Relaxed point defects in LaHf3N5 (Cmcm)

Each is one defect in a periodic cell, named by the atoms that it adds and removes. Nearby atoms may have rearranged, and its site needn't be the most stable one. Unless it was free, the lattice is the bulk crystal's, which may come from another functional.

One N vacancy (Hf30La10N49, charge +3), loosely relaxed in r2SCAN:
89
Lattice="-8.0701 -5.3581 0 8.0701 -5.3581 0 0 0 13.7055" pbc="T T T"
N -1.593 -9.283 0.707
N 1.595 -9.283 0.706
N -3.221 -3.946 0.703
N 0.001 -3.919 0.686
N 3.223 -3.947 0.707
Hf -0.002 -7.719 1.148
Hf -3.202 -7.876 1.528
Hf 3.2 -7.876 1.532
Hf -1.612 -2.508 1.514
Hf 1.609 -2.507 1.513
N -1.569 -6.518 1.821
N 1.57 -6.519 1.823
N 0 -1.116 1.84
N -4.853 -6.48 1.857
N 4.853 -6.481 1.858
La -6.431 -5.224 3.429
La 6.429 -5.225 3.425
La -3.216 -5.085 3.424
La -0.001 -5.109 3.426
La 3.214 -5.082 3.427
N -4.921 -3.336 3.424
N -1.621 -3.283 3.423
N 1.617 -3.281 3.422
N 4.918 -3.334 3.423
N -4.852 -6.483 4.992
N -1.571 -6.519 5.026
N 1.57 -6.521 5.028
N 4.853 -6.483 4.992
N 0 -1.119 5.009
Hf -3.201 -7.878 5.318
Hf 3.199 -7.877 5.317
Hf -1.612 -2.509 5.332
Hf 1.609 -2.509 5.333
Hf -0.004 -7.72 5.698
N -1.593 -9.283 6.142
N 1.593 -9.283 6.143
N -3.221 -3.947 6.145
N 3.224 -3.946 6.144
N 0.001 -3.918 6.164
Hf -4.852 -5.381 6.849
Hf -0.001 -10.712 6.851
Hf 4.851 -5.384 6.851
Hf -1.666 -5.302 6.852
Hf 1.666 -5.301 6.853
N -3.248 -6.773 7.52
N 0 -6.8 7.519
N 3.246 -6.773 7.522
N -1.62 -1.423 7.533
N 1.617 -1.422 7.532
Hf -1.641 -8.226 8.423
Hf 1.64 -8.227 8.424
Hf 0.001 -2.852 8.357
Hf -3.234 -2.846 8.373
Hf 3.235 -2.843 8.374
N -0.002 -9.577 8.68
N -4.852 -4.222 8.661
N -1.613 -4.231 8.665
N 1.616 -4.231 8.666
N 4.85 -4.222 8.661
N -4.834 -7.431 10.279
N -1.612 -7.373 10.277
N 1.616 -7.374 10.277
N 4.838 -7.432 10.277
La -6.468 -5.647 10.271
La -3.243 -5.588 10.272
La 0 -5.559 10.275
La 3.241 -5.587 10.277
La 6.466 -5.648 10.273
N 0.002 -2.087 10.278
N 0 -9.58 11.872
N -4.852 -4.224 11.891
N -1.616 -4.234 11.887
N 1.615 -4.234 11.888
N 4.853 -4.224 11.892
Hf -1.638 -8.228 12.13
Hf 1.64 -8.228 12.131
Hf 0 -2.858 12.197
Hf -3.235 -2.847 12.181
Hf 3.235 -2.848 12.181
N -3.248 -6.774 13.03
N 0 -6.799 13.033
N 3.246 -6.774 13.033
N -1.618 -1.422 13.019
N 1.616 -1.422 13.018
Hf 0 -10.709 13.703
Hf -4.851 -5.382 13.704
Hf 4.85 -5.384 13.703
Hf -1.667 -5.302 13.7
Hf 1.667 -5.302 13.702

One N vacancy (Hf30La10N49, charge +1), loosely relaxed in r2SCAN:
89
Lattice="-8.0701 -5.3581 0 8.0701 -5.3581 0 0 0 13.7055" pbc="T T T"
Hf -4.842 -5.361 0.006
Hf 1.609 -5.368 -0.001
Hf 4.838 -5.362 0.005
Hf -0.003 -0.016 -0.001
N -1.613 -9.302 0.683
N 1.611 -9.303 0.682
N -3.228 -3.942 0.687
N -0.001 -3.943 0.685
N 3.226 -3.942 0.688
Hf -3.227 -7.86 1.518
Hf -0.003 -7.871 1.53
Hf 3.221 -7.861 1.519
Hf -1.619 -2.502 1.515
Hf 1.611 -2.501 1.516
N -4.84 -6.498 1.824
N -1.613 -6.499 1.823
N 1.609 -6.499 1.823
N 4.835 -6.497 1.824
N -0.003 -1.14 1.822
N -0.004 -8.666 3.44
La -6.455 -5.118 3.409
La -3.228 -5.114 3.421
La -0.002 -5.126 3.428
La 3.225 -5.115 3.425
La 6.451 -5.117 3.412
N -4.849 -3.305 3.427
N -1.617 -3.303 3.426
N 1.609 -3.303 3.427
N 4.84 -3.305 3.427
N -4.845 -6.486 5.043
N -1.617 -6.484 5.028
N 1.612 -6.484 5.028
N 4.841 -6.487 5.043
N -0.002 -1.104 5.008
Hf -3.236 -7.858 5.312
Hf -0.003 -7.853 5.349
Hf 3.232 -7.858 5.313
Hf -1.636 -2.538 5.319
Hf 1.631 -2.537 5.319
N -3.235 -3.912 6.149
N 3.232 -3.913 6.15
N -1.606 -9.29 6.199
N 1.605 -9.289 6.204
N -0.001 -3.918 6.153
Hf -0.002 -0.062 6.749
Hf -1.598 -5.352 6.84
Hf 1.592 -5.353 6.84
Hf -4.851 -5.34 6.85
Hf 4.846 -5.342 6.85
N -0.003 -6.773 7.537
N -3.201 -6.764 7.564
N 3.199 -6.764 7.563
N -1.598 -1.386 7.568
N 1.593 -1.385 7.571
Hf -1.74 -8.134 8.328
Hf 1.738 -8.135 8.327
Hf -3.188 -2.864 8.384
Hf 3.186 -2.864 8.385
Hf -0.001 -2.837 8.394
N -4.836 -4.21 8.679
N -1.61 -4.213 8.681
N 1.607 -4.213 8.681
N 4.833 -4.21 8.677
N -1.617 -7.456 10.258
N 1.617 -7.454 10.258
N -4.852 -7.407 10.285
N 4.854 -7.405 10.285
La -6.433 -5.625 10.295
La -3.219 -5.612 10.293
La -0.002 -5.636 10.265
La 3.215 -5.612 10.295
La 6.433 -5.626 10.295
N 0.001 -2.035 10.288
N -0.002 -9.611 11.861
N -4.844 -4.239 11.876
N -1.615 -4.238 11.873
N 1.611 -4.238 11.873
N 4.84 -4.24 11.876
Hf -1.614 -8.234 12.185
Hf 1.612 -8.233 12.185
Hf -3.227 -2.871 12.189
Hf -0.001 -2.879 12.184
Hf 3.224 -2.871 12.19
N -3.227 -6.79 13.005
N -0.003 -6.793 13.002
N 3.22 -6.79 13.006
N -1.622 -1.432 13.013
N 1.615 -1.432 13.014
Hf -1.614 -5.369 13.704

One N vacancy (Hf30La10N49, charge +2, atomic moments summing to 0.5 μB), loosely relaxed in r2SCAN:
89
Lattice="-8.0701 -5.3581 0 8.0701 -5.3581 0 0 0 13.7055" pbc="T T T"
Hf -4.839 -5.361 -0.001
Hf 4.835 -5.36 0
N -1.615 -9.303 0.686
N 1.613 -9.303 0.686
N -3.227 -3.942 0.679
N -0.001 -3.942 0.674
N 3.225 -3.942 0.681
Hf -3.231 -7.858 1.511
Hf -0.002 -7.866 1.524
Hf 3.225 -7.86 1.512
Hf -1.617 -2.51 1.503
Hf 1.61 -2.51 1.503
N -4.847 -6.497 1.819
N -1.616 -6.498 1.819
N 1.613 -6.498 1.82
N 4.843 -6.497 1.821
N -0.003 -1.138 1.817
N -0.003 -8.67 3.437
La -6.452 -5.107 3.392
La -3.227 -5.11 3.405
La -0.002 -5.123 3.401
La 3.224 -5.11 3.409
La 6.45 -5.105 3.396
N -4.849 -3.306 3.426
N -1.618 -3.296 3.426
N 1.609 -3.295 3.425
N 4.84 -3.305 3.425
N -4.833 -6.495 5.049
N -1.618 -6.496 5.033
N 1.613 -6.497 5.034
N 4.829 -6.494 5.049
N -0.002 -1.116 5.028
Hf -3.236 -7.855 5.301
Hf 3.232 -7.854 5.302
Hf -1.645 -2.519 5.304
Hf 1.641 -2.519 5.304
Hf -0.002 -7.862 5.35
N -1.593 -9.299 6.24
N 1.592 -9.299 6.239
N -0.001 -3.952 6.152
N -3.216 -3.932 6.159
N 3.212 -3.932 6.16
Hf -0.002 -0.07 6.741
Hf -1.601 -5.323 6.828
Hf 1.597 -5.322 6.828
Hf -4.865 -5.338 6.869
Hf 4.86 -5.338 6.869
N -0.002 -6.807 7.549
N -3.216 -6.786 7.583
N 3.213 -6.786 7.584
N -1.596 -1.384 7.568
N 1.589 -1.384 7.567
Hf -1.762 -8.107 8.319
Hf 1.759 -8.107 8.318
Hf -3.18 -2.868 8.396
Hf 3.177 -2.867 8.398
Hf -0.001 -2.837 8.405
N -4.827 -4.209 8.681
N -1.605 -4.219 8.677
N 1.601 -4.219 8.678
N 4.823 -4.208 8.681
N -1.615 -7.461 10.251
N 1.616 -7.46 10.251
N -4.865 -7.4 10.289
N 4.866 -7.399 10.288
La -6.436 -5.624 10.313
La -3.216 -5.61 10.304
La -0.002 -5.645 10.259
La 3.211 -5.61 10.309
La 6.432 -5.624 10.315
N 0 -2.03 10.287
N -0.002 -9.603 11.858
N -4.841 -4.235 11.875
N -1.617 -4.235 11.87
N 1.611 -4.235 11.871
N 4.838 -4.236 11.876
Hf -1.615 -8.23 12.188
Hf 1.613 -8.229 12.187
Hf -3.225 -2.863 12.194
Hf -0.002 -2.878 12.183
Hf 3.223 -2.864 12.194
N -3.225 -6.791 13.008
N -0.003 -6.797 13.002
N 3.219 -6.791 13.01
N -1.62 -1.43 13.014
N 1.614 -1.43 13.012
Hf -1.612 -5.371 13.696
Hf 1.607 -5.37 13.697
Hf -0.002 -0.011 13.697

One La vacancy (Hf30La9N50, charge -3), loosely relaxed in r2SCAN:
89
Lattice="-8.0701 -5.3581 0 8.0701 -5.3581 0 0 0 13.7055" pbc="T T T"
Hf 0.001 -10.668 0.017
N -0.001 -3.898 0.56
N -1.63 -9.31 0.667
N 1.63 -9.311 0.667
N -3.19 -3.949 0.664
N 3.189 -3.949 0.665
Hf -3.26 -7.893 1.545
Hf 3.259 -7.893 1.545
Hf -1.589 -2.511 1.52
Hf 1.587 -2.511 1.52
Hf 0 -7.777 1.615
N -4.839 -6.503 1.793
N -1.672 -6.548 1.755
N 1.672 -6.549 1.755
N 4.838 -6.503 1.793
N -0.001 -1.116 1.796
N -0.002 -8.726 3.424
La -6.378 -5.163 3.422
La 6.376 -5.164 3.423
La -2.87 -5.109 3.422
La 2.868 -5.109 3.423
N -4.8 -3.367 3.424
N 4.797 -3.368 3.423
N -1.647 -3.159 3.422
N 1.643 -3.161 3.422
N -4.839 -6.504 5.054
N -1.673 -6.549 5.092
N 1.672 -6.549 5.094
N 4.838 -6.503 5.055
N -0.001 -1.117 5.051
Hf -0.001 -7.776 5.233
Hf -3.261 -7.895 5.302
Hf 3.259 -7.894 5.303
Hf -1.59 -2.511 5.325
Hf 1.588 -2.511 5.324
N -1.629 -9.311 6.181
N 1.63 -9.311 6.181
N -3.189 -3.951 6.185
N 3.189 -3.95 6.184
N 0 -3.898 6.288
Hf -0.001 -10.669 6.832
Hf -4.843 -5.376 6.856
Hf 4.839 -5.375 6.856
Hf -1.601 -5.349 6.854
Hf 1.596 -5.348 6.855
N -3.243 -6.779 7.592
N -0.002 -6.771 7.553
N 3.241 -6.778 7.592
N -1.622 -1.408 7.575
N 1.619 -1.408 7.575
Hf -1.622 -8.21 8.361
Hf 1.623 -8.209 8.36
Hf -3.222 -2.856 8.38
Hf 3.222 -2.856 8.38
Hf 0 -2.849 8.367
N -0.001 -9.569 8.68
N -4.838 -4.218 8.686
N -1.618 -4.231 8.707
N 1.615 -4.232 8.708
N 4.835 -4.219 8.686
N -4.85 -7.414 10.279
N -1.611 -7.426 10.278
N 1.614 -7.427 10.278
N 4.853 -7.414 10.279
La -6.459 -5.608 10.273
La -3.228 -5.623 10.278
La 0 -5.612 10.279
La 3.227 -5.622 10.28
La 6.458 -5.607 10.274
N 0.001 -2.028 10.279
N -1.619 -4.231 11.848
N 1.617 -4.231 11.849
N -0.001 -9.57 11.873
N -4.84 -4.219 11.869
N 4.838 -4.219 11.869
Hf -1.621 -8.209 12.194
Hf 1.622 -8.21 12.194
Hf -3.221 -2.859 12.177
Hf 0.002 -2.853 12.189
Hf 3.224 -2.857 12.177
N -3.243 -6.777 12.961
N -0.002 -6.768 13.001
N 3.238 -6.776 12.962
N -1.623 -1.406 12.977
N 1.618 -1.406 12.976
Hf -4.838 -5.376 13.699
Hf 1.602 -5.351 13.699
Hf 4.841 -5.374 13.7
Hf -1.597 -5.349 13.701

One La vacancy (Hf30La9N50, charge -2, atomic moments summing to 0.7 μB), loosely relaxed in r2SCAN:
89
Lattice="-8.0701 -5.3581 0 8.0701 -5.3581 0 0 0 13.7055" pbc="T T T"
Hf 0.011 -10.647 0.018
N -0.011 -3.889 0.564
N -1.632 -9.308 0.667
N 1.636 -9.314 0.671
N 3.191 -3.955 0.671
N -3.187 -3.948 0.657
Hf -1.587 -2.448 1.38
Hf -3.261 -7.9 1.547
Hf 3.262 -7.904 1.537
Hf 1.586 -2.51 1.525
Hf -0.002 -7.77 1.621
N 1.676 -6.55 1.76
N -4.833 -6.502 1.805
N -1.675 -6.539 1.765
N 4.848 -6.514 1.789
N -0.001 -1.113 1.784
N 0.005 -8.733 3.424
La -6.375 -5.157 3.423
La -2.872 -5.152 3.424
La 6.379 -5.181 3.423
La 2.851 -5.096 3.425
N -4.752 -3.378 3.424
N 4.795 -3.377 3.424
N 1.579 -3.182 3.424
N -1.653 -3.029 3.424
N -4.834 -6.503 5.043
N 1.676 -6.551 5.089
N -1.675 -6.54 5.083
N 4.848 -6.515 5.06
N -0.001 -1.114 5.064
Hf -0.002 -7.77 5.227
Hf -3.261 -7.9 5.301
Hf 3.261 -7.905 5.311
Hf 1.586 -2.51 5.323
Hf -1.587 -2.449 5.468
N -1.632 -9.309 6.181
N 1.636 -9.315 6.176
N 3.191 -3.956 6.176
N -3.187 -3.949 6.192
N -0.01 -3.89 6.284
Hf 0.01 -10.647 6.83
Hf -4.837 -5.389 6.858
Hf -1.603 -5.351 6.86
Hf 1.598 -5.356 6.854
Hf 4.827 -5.365 6.863
N -0.002 -6.772 7.547
N -1.627 -1.426 7.55
N -3.241 -6.788 7.584
N 3.238 -6.78 7.585
N 1.626 -1.416 7.571
Hf -1.621 -8.213 8.354
Hf 1.628 -8.212 8.359
Hf -3.228 -2.869 8.393
Hf 0.007 -2.856 8.383
Hf 3.219 -2.861 8.378
N 0.003 -9.572 8.679
N -4.836 -4.224 8.685
N -1.618 -4.236 8.712
N 1.61 -4.234 8.703
N 4.835 -4.227 8.682
N -4.853 -7.42 10.276
N -1.611 -7.438 10.276
N 1.618 -7.429 10.277
N 4.855 -7.402 10.277
La -6.451 -5.598 10.277
La -3.228 -5.638 10.279
La -0.006 -5.623 10.279
La 3.223 -5.617 10.281
La 6.458 -5.592 10.276
N -0.002 -2.015 10.277
N -1.617 -4.235 11.842
N 0.001 -9.572 11.875
N -4.838 -4.224 11.868
N 1.611 -4.233 11.852
N 4.836 -4.226 11.873
Hf -1.622 -8.212 12.199
Hf 1.627 -8.212 12.194
Hf -3.229 -2.87 12.161
Hf 0.007 -2.856 12.171
Hf 3.22 -2.859 12.175
N -3.241 -6.788 12.971
N -0.002 -6.771 13.007
N 3.237 -6.78 12.969
N -1.628 -1.426 13.003
N 1.625 -1.415 12.983
Hf -4.836 -5.388 13.694
Hf -1.603 -5.351 13.693
Hf 1.598 -5.356 13.7
Hf 4.827 -5.365 13.691

One Hf vacancy (Hf29La10N50, charge -4), relaxed in r2SCAN:
89
Lattice="-8.0701 -5.3581 0 8.0701 -5.3581 0 0 0 13.7055" pbc="T T T"
Hf 0.005 -10.553 0.115
N -1.738 -9.362 0.617
N 1.741 -9.362 0.615
N -3.223 -3.894 0.621
N 0.001 -3.947 0.644
N 3.227 -3.894 0.621
Hf -3.104 -7.826 1.496
Hf 3.106 -7.824 1.494
Hf -1.65 -2.498 1.516
Hf 1.652 -2.498 1.517
N -4.843 -6.505 1.805
N 4.844 -6.505 1.806
N -1.813 -6.277 1.834
N 1.815 -6.276 1.835
N 0 -1.119 1.821
La 0.002 -5.432 3.185
La -3.251 -5.101 3.398
La 3.253 -5.102 3.399
La -6.471 -5.045 3.412
La 6.473 -5.046 3.411
N -1.604 -3.353 3.405
N 1.603 -3.353 3.405
N -4.867 -3.252 3.425
N 4.865 -3.254 3.425
N -0.001 -8.795 3.636
N -4.852 -6.515 5.046
N 4.854 -6.515 5.047
N 0.001 -1.167 5.041
N -1.619 -6.506 5.055
N 1.621 -6.506 5.056
Hf -3.228 -7.852 5.322
Hf 3.229 -7.852 5.323
Hf -1.602 -2.54 5.268
Hf 1.604 -2.54 5.269
Hf 0.001 -7.908 5.372
N -1.634 -9.316 6.216
N 1.638 -9.315 6.215
N -3.222 -3.954 6.162
N 3.226 -3.954 6.164
N 0.002 -3.937 6.216
Hf -1.605 -5.357 6.849
Hf 1.608 -5.358 6.849
Hf -4.847 -5.357 6.855
Hf 4.85 -5.357 6.855
Hf 0 -0.039 6.87
N -3.225 -6.781 7.56
N 0 -6.77 7.596
N 3.225 -6.781 7.56
N -1.61 -1.418 7.566
N 1.61 -1.418 7.567
Hf -1.615 -8.224 8.385
Hf 1.619 -8.224 8.384
Hf 0.002 -2.866 8.391
Hf 3.225 -2.85 8.392
Hf -3.221 -2.85 8.392
N 0.001 -9.593 8.687
N -4.826 -4.23 8.686
N -1.618 -4.22 8.689
N 1.619 -4.22 8.69
N 4.827 -4.23 8.687
N -4.838 -7.397 10.272
N -1.622 -7.45 10.28
N 1.63 -7.449 10.279
N 4.845 -7.396 10.271
La -6.449 -5.599 10.32
La -3.212 -5.617 10.29
La 0.002 -5.626 10.33
La 3.214 -5.616 10.288
La 6.451 -5.597 10.322
N 0.003 -2.039 10.286
N -4.819 -4.252 11.838
N 4.819 -4.252 11.839
N -1.618 -4.204 11.84
N 1.617 -4.201 11.841
N 0 -9.581 11.914
Hf -1.596 -8.203 12.235
Hf 1.606 -8.205 12.232
Hf -3.214 -2.88 12.208
Hf 3.225 -2.881 12.209
Hf 0.004 -2.814 12.217
N 0 -6.694 12.828
N -3.175 -6.809 12.991
N 3.172 -6.81 12.993
N -1.632 -1.44 12.998
N 1.627 -1.437 13
Hf -1.585 -5.372 13.691
Hf 1.589 -5.373 13.69
Hf -4.828 -5.345 13.703
Hf 4.833 -5.345 13.703

One Hf vacancy (Hf29La10N50, charge -3, atomic moments summing to 0.7 μB), loosely relaxed in r2SCAN:
89
Lattice="-8.0701 -5.3581 0 8.0701 -5.3581 0 0 0 13.7055" pbc="T T T"
Hf 0.004 -10.548 0.115
N -1.733 -9.366 0.626
N 1.739 -9.364 0.629
N -3.224 -3.892 0.629
N 0.001 -3.947 0.643
N 3.227 -3.893 0.629
Hf -3.095 -7.834 1.496
Hf 3.1 -7.823 1.493
Hf -1.649 -2.51 1.503
Hf 1.653 -2.507 1.507
N -4.856 -6.49 1.822
N 4.86 -6.49 1.821
N -1.821 -6.275 1.833
N 1.82 -6.271 1.834
N 0.002 -1.112 1.823
La 0 -5.452 3.182
La -6.466 -5.091 3.392
La -3.249 -5.089 3.397
La 3.244 -5.09 3.392
La 6.456 -5.117 3.394
N -4.909 -3.272 3.425
N -1.611 -3.341 3.403
N 1.608 -3.344 3.405
N 4.914 -3.279 3.426
N 0.003 -8.7 3.588
N -4.852 -6.513 5.033
N 4.856 -6.512 5.034
N -0.001 -1.156 5.031
N -1.604 -6.516 5.061
N 1.61 -6.511 5.063
Hf -3.224 -7.859 5.326
Hf 3.225 -7.855 5.326
Hf -1.601 -2.541 5.275
Hf 1.601 -2.534 5.273
Hf 0.002 -7.851 5.461
N -1.627 -9.31 6.21
N 1.63 -9.308 6.202
N -3.223 -3.956 6.156
N 3.228 -3.953 6.157
N 0.001 -3.935 6.215
Hf -4.848 -5.362 6.854
Hf 4.854 -5.361 6.856
Hf -1.614 -5.344 6.859
Hf 1.618 -5.344 6.858
Hf 0.001 -0.037 6.874
N -3.231 -6.782 7.552
N -0.001 -6.781 7.576
N 3.231 -6.784 7.553
N -1.607 -1.418 7.565
N 1.607 -1.419 7.563
Hf -1.619 -8.231 8.4
Hf 1.624 -8.229 8.4
Hf 0.003 -2.867 8.395
Hf -3.223 -2.848 8.394
Hf 3.228 -2.849 8.393
N 0.002 -9.593 8.692
N -4.832 -4.23 8.681
N -1.62 -4.223 8.687
N 1.622 -4.221 8.688
N 4.831 -4.231 8.684
N -4.837 -7.398 10.273
N -1.623 -7.437 10.281
N 1.63 -7.436 10.281
N 4.842 -7.396 10.27
La -6.453 -5.602 10.324
La -3.218 -5.612 10.287
La 0.002 -5.613 10.329
La 3.219 -5.604 10.29
La 6.453 -5.602 10.325
N 0.003 -2.043 10.29
N -4.823 -4.255 11.841
N 4.824 -4.259 11.842
N -1.62 -4.207 11.838
N 1.621 -4.209 11.84
N 0.003 -9.58 11.917
Hf -1.598 -8.208 12.223
Hf 1.604 -8.205 12.22
Hf -3.216 -2.885 12.207
Hf 3.22 -2.885 12.21
Hf 0.003 -2.814 12.221
N -0.002 -6.692 12.825
N -3.172 -6.816 12.998
N 3.173 -6.816 13.003
N -1.634 -1.447 12.998
N 1.639 -1.447 12.999
Hf -1.586 -5.378 13.681
Hf 1.586 -5.374 13.681
Hf 4.83 -5.351 13.698
Hf -4.828 -5.348 13.701

One interstitial N atom (Hf30La10N51, charge +1), loosely relaxed in r2SCAN:
91
Lattice="-8.0701 -5.3581 0 8.0701 -5.3581 0 0 0 13.7055" pbc="T T T"
N -1.616 -9.294 0.653
N 1.619 -9.294 0.652
N -3.223 -3.948 0.677
N 0.001 -3.942 0.683
N 3.226 -3.949 0.677
Hf -0.001 -7.786 1.328
Hf -3.226 -7.884 1.514
Hf 3.225 -7.884 1.515
Hf -1.614 -2.526 1.492
Hf 1.612 -2.527 1.491
N -4.85 -6.509 1.821
N -1.671 -6.487 1.771
N 1.671 -6.488 1.77
N 4.851 -6.509 1.822
N 0.001 -1.147 1.817
N 0.003 -8.804 3.421
N -0.003 -7.541 3.425
La -6.413 -5.263 3.424
La 6.414 -5.26 3.422
La -3.212 -5.121 3.424
La -0.001 -5.079 3.424
La 3.211 -5.117 3.422
N -4.915 -3.339 3.424
N -1.632 -3.289 3.423
N 1.628 -3.287 3.424
N 4.913 -3.337 3.424
N -4.851 -6.51 5.027
N 4.852 -6.509 5.025
N 0 -1.148 5.031
N -1.67 -6.489 5.077
N 1.671 -6.49 5.077
Hf -3.226 -7.883 5.334
Hf 3.226 -7.884 5.332
Hf -1.613 -2.528 5.356
Hf 1.611 -2.529 5.358
Hf 0 -7.788 5.521
N -1.616 -9.295 6.194
N 1.619 -9.295 6.195
N 3.226 -3.95 6.17
N -3.223 -3.949 6.172
N 0.001 -3.944 6.165
Hf -4.85 -5.379 6.864
Hf -1.642 -5.354 6.872
Hf 1.643 -5.355 6.873
Hf 4.851 -5.38 6.864
Hf 0.001 -0.006 6.857
N -0.001 -6.806 7.503
N -1.614 -1.435 7.543
N 1.612 -1.435 7.544
N -3.245 -6.789 7.564
N 3.244 -6.788 7.563
Hf -1.629 -8.245 8.395
Hf 1.631 -8.245 8.395
Hf -3.229 -2.869 8.382
Hf 0.001 -2.868 8.377
Hf 3.232 -2.868 8.383
N 0 -9.597 8.683
N -4.842 -4.239 8.682
N -1.611 -4.238 8.684
N 1.611 -4.238 8.683
N 4.843 -4.238 8.682
N -4.842 -7.427 10.276
N -1.604 -7.412 10.276
N 1.61 -7.413 10.276
N 4.848 -7.427 10.277
La -6.461 -5.632 10.28
La -3.232 -5.62 10.279
La 0 -5.603 10.277
La 3.232 -5.621 10.278
La 6.46 -5.632 10.279
N 0.003 -2.072 10.276
N 0 -9.596 11.871
N -4.841 -4.237 11.872
N -1.61 -4.236 11.87
N 1.611 -4.237 11.869
N 4.842 -4.237 11.872
Hf -1.629 -8.244 12.158
Hf 1.631 -8.245 12.158
Hf -3.229 -2.868 12.171
Hf 0.001 -2.868 12.177
Hf 3.231 -2.867 12.17
N -3.245 -6.789 12.991
N 3.244 -6.787 12.99
N -1.614 -1.434 13.01
N 1.612 -1.435 13.01
N -0.001 -6.804 13.05
Hf -4.851 -5.379 13.69
Hf -1.642 -5.354 13.68
Hf 1.643 -5.354 13.679
Hf 4.851 -5.379 13.689
Hf 0.001 -0.004 13.696

One interstitial N atom (Hf30La10N51, charge +3), loosely relaxed in r2SCAN:
91
Lattice="-8.0701 -5.3581 0 8.0701 -5.3581 0 0 0 13.7055" pbc="T T T"
N 1.61 -9.305 0.485
N -1.594 -9.278 0.712
N -3.255 -3.928 0.708
N -0.014 -3.914 0.658
N 3.229 -3.914 0.659
Hf 0.008 -7.761 1.308
Hf 3.149 -7.777 1.335
Hf 1.598 -2.56 1.436
Hf -3.225 -7.863 1.508
Hf -1.656 -2.499 1.511
N -4.845 -6.497 1.817
N -1.588 -6.5 1.838
N 4.801 -6.494 1.845
N 1.6 -6.323 1.767
N -0.015 -1.139 1.819
N 1.652 -8.416 2.91
N 0.451 -8.557 3.446
La -3.273 -5.087 3.407
La 0.01 -5.097 3.422
La 3.213 -5.1 3.423
La 6.493 -5.086 3.405
N -1.69 -3.339 3.417
N 4.907 -3.336 3.415
N 1.607 -3.21 3.427
N 2.833 -8.566 3.492
La -6.464 -5.592 3.482
N -4.837 -6.525 5.042
N -1.589 -6.517 5.003
N 4.823 -6.514 5.008
N -0.007 -1.168 5.043
N 1.618 -6.516 5.069
Hf -3.207 -7.866 5.322
Hf -1.636 -2.51 5.322
Hf 1.614 -2.6 5.419
Hf 0.01 -7.791 5.561
Hf 3.228 -7.789 5.573
N -1.6 -9.313 6.124
N -3.24 -3.953 6.132
N 0.006 -3.961 6.159
N 3.224 -3.961 6.157
N 1.613 -9.301 6.258
Hf -1.654 -5.348 6.846
Hf 4.885 -5.347 6.849
Hf -4.857 -5.379 6.873
Hf 1.614 -5.351 6.892
Hf 0.015 -0.02 6.874
N -3.227 -6.796 7.53
N -0.007 -6.818 7.506
N 3.234 -6.813 7.516
N -1.617 -1.438 7.534
N 1.613 -1.448 7.546
Hf 1.613 -8.274 8.428
Hf -1.63 -8.222 8.407
Hf -3.213 -2.866 8.411
Hf -0.009 -2.868 8.38
Hf 3.235 -2.869 8.378
N -0.016 -9.602 8.688
N -4.831 -4.245 8.688
N -1.619 -4.244 8.656
N 1.613 -4.246 8.68
N 4.847 -4.243 8.656
N -4.832 -7.439 10.269
N -1.61 -7.412 10.274
N 1.611 -7.379 10.271
N 4.837 -7.415 10.278
La -6.461 -5.672 10.272
La -3.239 -5.612 10.28
La -0.009 -5.597 10.273
La 3.228 -5.6 10.272
La 6.457 -5.612 10.281
N -0.014 -2.081 10.27
N -0.03 -9.598 11.846
N -4.826 -4.239 11.844
N 1.607 -4.22 11.843
N -1.626 -4.236 11.887
N 4.842 -4.236 11.888
Hf 1.609 -8.276 12.128
Hf -1.633 -8.222 12.152
Hf -3.224 -2.865 12.159
Hf -0.013 -2.863 12.178
Hf 3.23 -2.865 12.176
N -3.23 -6.784 13.015
N -0.015 -6.804 13.048
N -1.635 -1.424 13.02
N 1.605 -1.44 13.006
N 3.224 -6.805 13.055
Hf 1.608 -5.324 13.642
Hf -8.057 -5.359 13.676
Hf -4.87 -5.361 13.674
Hf 4.865 -5.351 13.697
Hf -1.662 -5.336 13.693
